Relaxed structures from a DFT study of the (11-28)[1-100] symmetric tilt grain boundary in hcp Ru

They can include metastable forms and reference structures, such as a clean host or a free molecule. Learned potentials proposed many of the starting structures, and made any amorphous part.

One form of the boundary (Ru96), relaxed in r2SCAN:
96
Lattice="4.6836 0 0 0 11.6259 0 0 0 24.4079" pbc="T T T"
Ru 1.56 5.427 0.215
Ru 3.123 11.24 0.215
Ru 0.773 0.857 0.688
Ru 3.911 6.67 0.688
Ru 3.135 2.122 1.195
Ru 1.548 7.935 1.195
Ru 0.752 3.372 1.668
Ru 3.932 9.185 1.668
Ru 3.14 4.662 2.228
Ru 1.543 10.475 2.228
Ru 3.931 0.129 2.692
Ru 0.753 5.942 2.692
Ru 1.617 1.27 3.08
Ru 3.067 7.083 3.08
Ru 3.812 2.644 3.678
Ru 0.871 8.457 3.678
Ru 1.534 3.928 4.087
Ru 3.15 9.741 4.087
Ru 3.164 0.518 5.314
Ru 0.834 1.735 5.314
Ru 3.724 4.84 5.314
Ru 1.519 6.331 5.314
Ru 3.85 7.548 5.314
Ru 0.96 10.653 5.314
Ru 1.534 3.928 6.542
Ru 3.15 9.741 6.542
Ru 3.812 2.644 6.951
Ru 0.871 8.457 6.951
Ru 1.617 1.27 7.549
Ru 3.067 7.083 7.549
Ru 3.931 0.129 7.937
Ru 0.753 5.942 7.937
Ru 3.14 4.662 8.401
Ru 1.543 10.475 8.401
Ru 0.752 3.372 8.961
Ru 3.932 9.185 8.961
Ru 3.135 2.122 9.434
Ru 1.548 7.935 9.434
Ru 0.773 0.857 9.94
Ru 3.911 6.67 9.94
Ru 1.56 5.427 10.414
Ru 3.123 11.24 10.414
Ru 3.882 4.161 10.909
Ru 0.801 9.974 10.909
Ru 1.566 2.906 11.416
Ru 3.118 8.719 11.416
Ru 3.882 1.652 11.924
Ru 0.801 7.465 11.924
Ru 1.56 0.386 12.419
Ru 3.123 6.199 12.419
Ru 0.773 4.956 12.892
Ru 3.911 10.769 12.892
Ru 3.135 3.691 13.399
Ru 1.548 9.504 13.399
Ru 0.752 2.441 13.872
Ru 3.932 8.254 13.872
Ru 3.14 1.151 14.432
Ru 1.543 6.964 14.432
Ru 3.931 5.684 14.896
Ru 0.753 11.497 14.896
Ru 1.617 4.542 15.284
Ru 3.067 10.355 15.284
Ru 3.812 3.169 15.882
Ru 0.871 8.982 15.882
Ru 1.534 1.885 16.291
Ru 3.15 7.698 16.291
Ru 3.724 0.973 17.518
Ru 0.834 4.078 17.518
Ru 3.164 5.295 17.518
Ru 0.96 6.786 17.518
Ru 3.85 9.891 17.518
Ru 1.519 11.108 17.518
Ru 1.534 1.885 18.746
Ru 3.15 7.698 18.746
Ru 3.812 3.169 19.155
Ru 0.871 8.982 19.155
Ru 1.617 4.542 19.753
Ru 3.067 10.355 19.753
Ru 3.931 5.684 20.141
Ru 0.753 11.497 20.141
Ru 3.14 1.151 20.604
Ru 1.543 6.964 20.604
Ru 0.752 2.441 21.165
Ru 3.932 8.254 21.165
Ru 3.135 3.691 21.638
Ru 1.548 9.504 21.638
Ru 0.773 4.956 22.144
Ru 3.911 10.769 22.144
Ru 1.56 0.386 22.618
Ru 3.123 6.199 22.618
Ru 3.882 1.652 23.113
Ru 0.801 7.465 23.113
Ru 1.566 2.906 23.62
Ru 3.118 8.719 23.62
Ru 3.882 4.161 24.128
Ru 0.801 9.974 24.128

One form of the boundary (Ru96), relaxed in r2SCAN:
96
Lattice="4.6836 0 0 0 11.6259 0 0 0 24.3584" pbc="T T T"
Ru 3.398 4.8 0.278
Ru 0.292 10.588 0.253
Ru 2.622 0.235 0.719
Ru 1.089 6.057 0.724
Ru 0.293 1.482 1.231
Ru 3.417 7.303 1.296
Ru 2.62 2.78 1.707
Ru 1.093 8.583 1.745
Ru 0.261 4 2.209
Ru 3.424 9.804 2.222
Ru 1.063 11.089 2.697
Ru 2.657 5.299 2.768
Ru 3.398 0.735 3.173
Ru 0.311 6.552 3.198
Ru 1.018 1.981 3.661
Ru 2.717 7.744 3.788
Ru 3.396 3.249 4.333
Ru 0.245 9.117 4.28
Ru 1.026 4.338 4.572
Ru 2.724 10.326 4.621
Ru 0.108 0.201 5.262
Ru 2.501 1.142 5.57
Ru 4.525 6.955 5.616
Ru 2.233 6.014 5.923
Ru 4.302 4.513 6.564
Ru 1.315 10.151 6.613
Ru 2.097 3.304 6.905
Ru 3.63 9.062 6.852
Ru 4.309 1.931 7.397
Ru 1.324 7.794 7.524
Ru 2.031 0.739 7.987
Ru 3.627 6.548 8.012
Ru 4.368 11.112 8.418
Ru 1.279 5.276 8.488
Ru 3.602 3.991 8.963
Ru 2.081 9.813 8.976
Ru 1.248 2.77 9.44
Ru 4.405 8.593 9.478
Ru 3.609 1.49 9.889
Ru 2.048 7.295 9.954
Ru 1.253 0.244 10.461
Ru 4.403 6.048 10.467
Ru 2.05 4.775 10.932
Ru 3.628 10.613 10.907
Ru 1.277 9.35 11.448
Ru 4.389 3.539 11.454
Ru 2.047 2.274 11.911
Ru 3.619 8.089 11.916
Ru 4.392 1.038 12.433
Ru 1.286 6.826 12.457
Ru 3.595 5.569 12.903
Ru 2.061 11.391 12.898
Ru 4.39 10.144 13.41
Ru 1.267 4.323 13.475
Ru 3.59 3.043 13.924
Ru 2.063 8.846 13.887
Ru 1.26 1.822 14.401
Ru 4.423 7.626 14.389
Ru 3.621 0.537 14.876
Ru 2.026 6.327 14.947
Ru 4.373 5.074 15.377
Ru 1.286 10.891 15.352
Ru 3.665 9.645 15.84
Ru 1.967 3.881 15.967
Ru 4.438 2.509 16.459
Ru 1.288 8.377 16.512
Ru 1.96 1.3 16.8
Ru 3.657 7.288 16.751
Ru 4.575 11.425 17.441
Ru 2.183 10.484 17.749
Ru 0.159 4.671 17.795
Ru 2.45 5.612 18.102
Ru 0.382 7.113 18.744
Ru 3.368 1.475 18.793
Ru 1.054 2.564 19.032
Ru 2.587 8.322 19.084
Ru 0.375 9.694 19.576
Ru 3.36 3.832 19.704
Ru 1.056 5.078 20.191
Ru 2.652 10.887 20.166
Ru 0.315 0.514 20.597
Ru 3.405 6.35 20.668
Ru 1.082 7.635 21.143
Ru 2.603 1.813 21.155
Ru 3.435 8.856 21.619
Ru 0.279 3.033 21.657
Ru 2.635 4.331 22.133
Ru 1.075 10.136 22.069
Ru 0.281 5.578 22.646
Ru 3.431 11.382 22.641
Ru 1.056 1.013 23.087
Ru 2.634 6.851 23.111
Ru 3.407 2.276 23.627
Ru 0.295 8.087 23.633
Ru 1.065 3.537 24.096
Ru 2.637 9.352 24.09

One form of the boundary (Ru96), relaxed in r2SCAN:
96
Lattice="4.6836 0 0 0 11.6259 0 0 0 24.4532" pbc="T T T"
Ru 3.123 1.88 0.296
Ru 1.546 7.692 0.282
Ru 3.921 8.961 0.745
Ru 0.783 3.149 0.786
Ru 3.136 4.408 1.289
Ru 1.542 10.21 1.33
Ru 0.793 5.67 1.759
Ru 3.901 11.481 1.803
Ru 3.102 6.894 2.24
Ru 1.561 1.088 2.264
Ru 3.876 2.392 2.73
Ru 0.848 8.189 2.744
Ru 3.094 9.419 3.198
Ru 1.604 3.633 3.277
Ru 3.904 4.915 3.75
Ru 0.831 10.64 3.826
Ru 3.058 0.401 4.308
Ru 1.609 6.239 4.387
Ru 0.673 1.512 4.594
Ru 3.957 7.355 4.553
Ru 3.224 2.898 5.274
Ru 3.167 9.906 5.645
Ru 0.825 4.093 5.664
Ru 0.882 8.711 6.035
Ru 3.015 7.325 6.715
Ru 1.615 1.542 6.755
Ru 3.951 0.426 6.921
Ru 0.716 6.214 7
Ru 3.172 4.828 7.483
Ru 1.562 10.728 7.559
Ru 3.946 9.446 8.032
Ru 0.753 3.606 8.11
Ru 3.19 2.376 8.565
Ru 1.534 8.205 8.579
Ru 3.903 6.901 9.045
Ru 0.76 1.081 9.069
Ru 1.559 5.668 9.506
Ru 3.134 11.483 9.55
Ru 3.883 4.398 9.979
Ru 0.795 10.221 10.02
Ru 3.125 8.962 10.522
Ru 1.579 3.148 10.564
Ru 3.888 1.879 11.027
Ru 0.782 7.693 11.013
Ru 3.115 6.442 11.518
Ru 1.573 0.627 11.556
Ru 0.769 5.186 11.979
Ru 3.911 10.996 12.017
Ru 3.137 3.934 12.509
Ru 1.56 9.746 12.522
Ru 0.762 2.665 12.972
Ru 3.901 8.477 13.013
Ru 1.547 7.218 13.515
Ru 3.142 1.415 13.556
Ru 0.783 0.145 14.03
Ru 3.891 5.956 13.986
Ru 1.582 4.732 14.467
Ru 3.122 10.538 14.491
Ru 3.835 3.437 14.971
Ru 0.808 9.234 14.956
Ru 1.589 2.207 15.425
Ru 3.079 7.993 15.503
Ru 0.78 6.711 15.976
Ru 3.853 0.985 16.053
Ru 1.626 11.225 16.535
Ru 3.075 5.387 16.614
Ru 0.727 4.271 16.78
Ru 4.01 10.114 16.82
Ru 1.46 8.728 17.5
Ru 1.516 1.72 17.872
Ru 3.858 7.533 17.89
Ru 3.801 2.915 18.262
Ru 1.668 4.301 18.941
Ru 3.068 10.084 18.982
Ru 0.733 11.2 19.148
Ru 3.967 5.412 19.227
Ru 1.511 6.798 19.709
Ru 3.122 0.898 19.786
Ru 0.738 2.18 20.259
Ru 3.931 8.02 20.337
Ru 3.149 3.421 20.805
Ru 1.494 9.25 20.791
Ru 0.781 4.725 21.271
Ru 3.924 10.545 21.295
Ru 3.125 5.958 21.732
Ru 1.549 0.143 21.776
Ru 3.889 1.405 22.246
Ru 0.8 7.228 22.205
Ru 1.559 2.664 22.749
Ru 3.104 8.478 22.79
Ru 3.902 3.933 23.24
Ru 0.796 9.747 23.253
Ru 1.569 5.184 23.745
Ru 3.11 10.999 23.783
Ru 0.773 0.629 24.244
Ru 3.915 6.44 24.206

One form of the boundary (Ru190), relaxed in r2SCAN:
190
Lattice="9.3673 0 0 4.6836 11.6259 0 0 0 24.2122" pbc="T T T"
Ru 6.235 5.413 0.242
Ru 10.917 5.413 0.245
Ru 7.797 11.223 0.236
Ru 12.477 11.229 0.237
Ru 5.445 0.842 0.7
Ru 0.759 0.851 0.682
Ru 3.903 6.665 0.704
Ru 8.571 6.666 0.751
Ru 3.126 2.111 1.196
Ru 7.811 2.121 1.201
Ru 10.894 7.929 1.242
Ru 6.254 7.907 1.252
Ru 5.426 3.365 1.649
Ru 10.113 3.364 1.657
Ru 3.926 9.162 1.688
Ru 8.61 9.172 1.706
Ru 3.153 4.65 2.211
Ru 6.226 10.471 2.241
Ru 7.8 4.652 2.257
Ru 10.882 10.439 2.263
Ru 3.916 0.096 2.711
Ru 8.612 0.117 2.689
Ru 5.418 5.941 2.719
Ru 10.088 5.916 2.755
Ru 1.607 1.267 3.072
Ru 6.296 1.263 3.071
Ru 3.041 7.063 3.088
Ru 7.815 7.163 3.277
Ru 3.813 2.623 3.656
Ru 8.473 2.644 3.675
Ru 5.565 8.461 3.693
Ru 10.115 8.439 3.801
Ru 6.188 3.911 4.059
Ru 10.929 3.906 4.064
Ru 7.816 9.677 4.093
Ru 12.514 9.751 4.071
Ru 8.482 5.024 4.894
Ru 3.732 4.918 5.244
Ru 7.838 0.503 5.274
Ru 3.154 0.609 5.291
Ru 5.516 1.728 5.292
Ru 0.809 1.76 5.295
Ru 6.188 6.317 5.283
Ru 10.886 6.297 5.279
Ru 3.84 7.585 5.287
Ru 10.307 10.641 5.257
Ru 5.58 10.713 5.267
Ru 6.258 3.949 6.5
Ru 10.909 3.951 6.498
Ru 7.841 9.709 6.469
Ru 12.531 9.775 6.5
Ru 10.128 8.446 6.766
Ru 3.826 2.675 6.899
Ru 8.485 2.686 6.893
Ru 5.586 8.471 6.856
Ru 7.842 7.154 7.312
Ru 1.637 1.289 7.5
Ru 6.315 1.286 7.501
Ru 3.062 7.072 7.48
Ru 3.943 0.126 7.844
Ru 5.447 5.956 7.846
Ru 10.099 5.956 7.84
Ru 8.638 0.17 7.852
Ru 6.24 10.491 8.325
Ru 10.895 10.461 8.304
Ru 3.163 4.673 8.369
Ru 7.829 4.687 8.371
Ru 5.443 3.388 8.9
Ru 10.126 3.39 8.906
Ru 3.949 9.178 8.872
Ru 8.626 9.189 8.853
Ru 6.273 7.928 9.309
Ru 10.916 7.952 9.327
Ru 3.15 2.138 9.373
Ru 7.83 2.142 9.371
Ru 8.586 6.689 9.82
Ru 0.78 0.87 9.877
Ru 5.465 0.861 9.867
Ru 3.928 6.677 9.858
Ru 6.25 5.436 10.347
Ru 10.938 5.439 10.342
Ru 7.818 11.244 10.328
Ru 12.501 11.248 10.323
Ru 8.574 4.174 10.842
Ru 5.499 9.972 10.808
Ru 10.174 9.984 10.81
Ru 3.899 4.184 10.871
Ru 1.581 2.921 11.348
Ru 7.811 8.731 11.313
Ru 12.494 8.727 11.322
Ru 6.256 2.915 11.356
Ru 5.499 7.469 11.832
Ru 10.172 7.47 11.802
Ru 3.898 1.658 11.851
Ru 8.572 1.675 11.859
Ru 1.574 0.397 12.343
Ru 6.254 0.402 12.342
Ru 7.816 6.213 12.348
Ru 3.134 6.212 12.351
Ru 10.148 4.961 12.81
Ru 8.606 10.784 12.807
Ru 13.291 10.775 12.788
Ru 5.48 4.96 12.857
Ru 3.157 3.697 13.349
Ru 6.24 9.505 13.307
Ru 10.925 9.515 13.302
Ru 7.797 3.719 13.358
Ru 5.441 2.453 13.812
Ru 10.125 2.464 13.794
Ru 3.938 8.262 13.763
Ru 8.625 8.261 13.755
Ru 7.825 1.154 14.348
Ru 10.898 6.976 14.318
Ru 3.169 1.187 14.369
Ru 6.251 6.974 14.363
Ru 8.633 5.685 14.825
Ru 5.439 11.509 14.795
Ru 10.135 11.53 14.818
Ru 3.963 5.71 14.861
Ru 11.01 4.563 15.194
Ru 7.755 10.363 15.177
Ru 12.444 10.359 15.178
Ru 6.236 4.463 15.383
Ru 8.486 3.165 15.799
Ru 5.578 8.982 15.781
Ru 10.238 9.003 15.762
Ru 3.935 3.187 15.907
Ru 1.537 1.875 16.177
Ru 6.235 1.949 16.199
Ru 3.122 7.72 16.171
Ru 7.863 7.715 16.165
Ru 5.569 6.602 17
Ru 8.471 0.913 17.373
Ru 3.744 0.985 17.363
Ru 10.211 4.041 17.393
Ru 3.165 5.329 17.385
Ru 7.863 5.309 17.389
Ru 10.319 6.708 17.351
Ru 8.535 9.898 17.398
Ru 13.241 9.866 17.401
Ru 10.897 11.017 17.397
Ru 6.213 11.123 17.38
Ru 1.52 1.851 18.606
Ru 6.21 1.917 18.575
Ru 3.142 7.675 18.605
Ru 7.793 7.677 18.606
Ru 3.923 3.18 18.873
Ru 8.465 3.155 18.962
Ru 5.566 8.94 18.999
Ru 10.225 8.951 19.006
Ru 6.209 4.472 19.418
Ru 10.989 4.554 19.586
Ru 7.736 10.34 19.607
Ru 12.414 10.337 19.606
Ru 3.952 5.669 19.946
Ru 8.604 5.67 19.952
Ru 5.412 11.456 19.958
Ru 10.108 11.5 19.95
Ru 7.811 1.135 20.431
Ru 3.156 1.165 20.41
Ru 6.222 6.939 20.477
Ru 10.888 6.953 20.475
Ru 5.424 2.437 20.959
Ru 10.102 2.448 20.978
Ru 3.925 8.236 21.012
Ru 8.608 8.238 21.006
Ru 3.135 3.674 21.433
Ru 7.778 3.698 21.416
Ru 6.221 9.484 21.477
Ru 10.901 9.488 21.479
Ru 5.465 4.936 21.927
Ru 10.123 4.949 21.964
Ru 8.586 10.765 21.973
Ru 13.271 10.756 21.983
Ru 1.55 0.378 22.429
Ru 6.233 0.382 22.434
Ru 3.113 6.187 22.448
Ru 7.801 6.19 22.453
Ru 3.877 1.642 22.916
Ru 8.552 1.654 22.914
Ru 5.477 7.452 22.948
Ru 10.152 7.442 22.978
Ru 1.557 2.899 23.428
Ru 6.24 2.895 23.42
Ru 7.795 8.711 23.462
Ru 12.47 8.705 23.454
Ru 3.878 4.156 23.909
Ru 8.552 4.157 23.938
Ru 5.479 9.951 23.966
Ru 10.153 9.968 23.957

The cleaved cell (Ru96, net moment 3.4 μB), relaxed in r2SCAN:
96
Lattice="4.6836 0 0 0 11.6259 0 0 0 37.3584" pbc="T T F"
Ru 1.242 10.237 7.046
Ru 4.391 4.435 7.057
Ru 2.01 3.231 7.499
Ru 3.636 9.035 7.49
Ru 4.366 1.998 7.955
Ru 1.282 7.805 7.953
Ru 2.041 0.763 8.362
Ru 3.6 6.574 8.362
Ru 4.351 11.125 8.839
Ru 1.295 5.299 8.855
Ru 3.581 3.997 9.376
Ru 2.062 9.813 9.365
Ru 1.246 2.753 9.88
Ru 4.393 8.563 9.863
Ru 2.051 7.291 10.342
Ru 3.589 1.489 10.353
Ru 1.257 0.249 10.846
Ru 4.389 6.06 10.862
Ru 2.031 4.793 11.347
Ru 3.613 10.61 11.319
Ru 1.267 9.344 11.839
Ru 4.376 3.542 11.868
Ru 2.04 2.276 12.342
Ru 3.604 8.084 12.319
Ru 4.38 1.035 12.849
Ru 1.275 6.827 12.851
Ru 3.583 5.574 13.307
Ru 2.046 11.392 13.315
Ru 4.381 10.138 13.814
Ru 1.26 4.331 13.89
Ru 3.582 3.049 14.348
Ru 2.055 8.854 14.29
Ru 1.248 1.827 14.812
Ru 4.412 7.636 14.8
Ru 3.613 0.54 15.298
Ru 2.015 6.338 15.358
Ru 4.368 5.086 15.785
Ru 1.276 10.893 15.762
Ru 3.654 9.648 16.253
Ru 1.956 3.896 16.384
Ru 4.435 2.509 16.874
Ru 1.268 8.37 16.91
Ru 1.952 1.304 17.208
Ru 3.639 7.289 17.162
Ru 4.554 11.452 17.832
Ru 0.113 4.679 18.206
Ru 2.165 10.487 18.153
Ru 2.403 5.628 18.513
Ru 3.332 1.485 19.212
Ru 0.343 7.124 19.164
Ru 1.014 2.577 19.477
Ru 2.545 8.336 19.516
Ru 0.328 9.706 20.001
Ru 3.318 3.842 20.123
Ru 1.017 5.089 20.607
Ru 2.604 10.902 20.58
Ru 0.273 0.532 21.01
Ru 3.359 6.359 21.07
Ru 2.562 1.829 21.574
Ru 1.041 7.65 21.561
Ru 3.388 8.877 22.018
Ru 0.237 3.051 22.072
Ru 1.031 10.157 22.483
Ru 2.59 4.34 22.555
Ru 0.242 5.594 23.052
Ru 3.389 11.403 23.06
Ru 1.016 1.027 23.517
Ru 2.593 6.863 23.516
Ru 3.371 2.287 24.049
Ru 0.244 8.105 24.029
Ru 1.024 3.544 24.525
Ru 2.595 9.366 24.495
Ru 3.364 4.796 25.047
Ru 0.253 10.606 25.02
Ru 2.587 0.245 25.509
Ru 1.029 6.061 25.522
Ru 0.258 1.496 26.036
Ru 3.362 7.32 26.023
Ru 2.585 2.766 26.517
Ru 1.036 8.586 26.496
Ru 0.236 4.011 27.014
Ru 3.381 9.817 27.007
Ru 2.58 5.275 27.499
Ru 1.035 11.081 27.489
Ru 3.387 0.709 27.989
Ru 0.23 6.526 27.991
Ru 0.994 2.017 28.518
Ru 2.623 7.826 28.514
Ru 3.367 3.281 29
Ru 0.244 9.099 28.997
Ru 1.012 4.52 29.41
Ru 2.604 10.327 29.4
Ru 3.335 5.752 29.868
Ru 0.278 11.557 29.866
Ru 2.567 1.133 30.312
Ru 1.048 6.957 30.311

The cleaved cell (Ru96, net moment 1.2 μB), relaxed in r2SCAN with forces of up to 0.14 eV/Å left:
96
Lattice="4.6836 0 0 0 11.6259 0 0 0 37.3584" pbc="T T F"
Ru 2.091 3.101 6.588
Ru 4.396 1.981 7.02
Ru 1.3 7.635 7.057
Ru 2.091 0.685 7.494
Ru 3.677 6.527 7.487
Ru 1.301 5.235 7.929
Ru 4.411 11.098 7.95
Ru 3.654 4.019 8.362
Ru 2.077 9.799 8.374
Ru 4.408 8.57 8.841
Ru 1.286 2.703 8.928
Ru 3.637 1.457 9.385
Ru 2.103 7.25 9.385
Ru 1.29 0.192 9.886
Ru 4.429 6.008 9.885
Ru 3.638 10.563 10.332
Ru 2.086 4.75 10.396
Ru 4.408 3.516 10.897
Ru 1.303 9.316 10.854
Ru 3.654 8.059 11.339
Ru 2.08 2.233 11.374
Ru 4.422 0.991 11.879
Ru 1.309 6.773 11.864
Ru 3.627 5.54 12.346
Ru 2.088 11.343 12.336
Ru 4.42 10.095 12.832
Ru 1.298 4.281 12.912
Ru 2.094 8.804 13.302
Ru 3.622 3.005 13.385
Ru 1.286 1.778 13.848
Ru 4.455 7.591 13.817
Ru 3.646 0.496 14.316
Ru 2.059 6.293 14.392
Ru 4.401 5.042 14.815
Ru 1.319 10.854 14.789
Ru 3.694 9.609 15.273
Ru 1.993 3.845 15.406
Ru 4.463 2.474 15.906
Ru 1.312 8.336 15.931
Ru 3.685 7.255 16.189
Ru 1.983 1.262 16.251
Ru 4.601 11.377 16.868
Ru 0.197 4.634 17.233
Ru 2.21 10.446 17.178
Ru 2.485 5.568 17.534
Ru 3.407 1.431 18.233
Ru 0.425 7.07 18.175
Ru 1.092 2.523 18.481
Ru 2.627 8.288 18.528
Ru 0.41 9.65 19.023
Ru 3.403 3.789 19.143
Ru 1.099 5.031 19.632
Ru 2.691 10.843 19.607
Ru 0.353 0.475 20.046
Ru 3.442 6.301 20.095
Ru 2.643 1.77 20.604
Ru 1.124 7.591 20.574
Ru 3.47 8.815 21.036
Ru 0.321 2.999 21.104
Ru 1.114 10.095 21.505
Ru 2.674 4.285 21.578
Ru 0.322 5.542 22.076
Ru 3.468 11.349 22.074
Ru 1.1 0.979 22.54
Ru 2.674 6.805 22.532
Ru 0.326 8.054 23.035
Ru 3.452 2.236 23.074
Ru 2.678 9.315 23.507
Ru 1.107 3.495 23.561
Ru 0.33 10.561 24.021
Ru 3.448 4.738 24.078
Ru 2.669 0.19 24.528
Ru 1.112 6.007 24.544
Ru 3.452 7.252 25.037
Ru 0.339 1.449 25.053
Ru 2.67 2.71 25.549
Ru 1.116 8.524 25.507
Ru 3.46 9.757 26.015
Ru 0.318 3.959 26.061
Ru 2.667 5.21 26.538
Ru 1.106 11.046 26.497
Ru 3.475 0.662 27.008
Ru 0.325 6.478 27.034
Ru 2.676 7.714 27.502
Ru 1.077 1.963 27.552
Ru 3.441 3.208 28.043
Ru 0.345 9.006 28.008
Ru 1.085 4.474 28.461
Ru 2.66 10.232 28.452
Ru 3.459 5.71 28.936
Ru 0.367 11.538 28.987
Ru 2.7 1.075 29.363
Ru 1.108 7.005 29.41
Ru 3.472 8.222 29.891
Ru 1.103 9.506 30.37
Ru 3.489 10.635 30.77
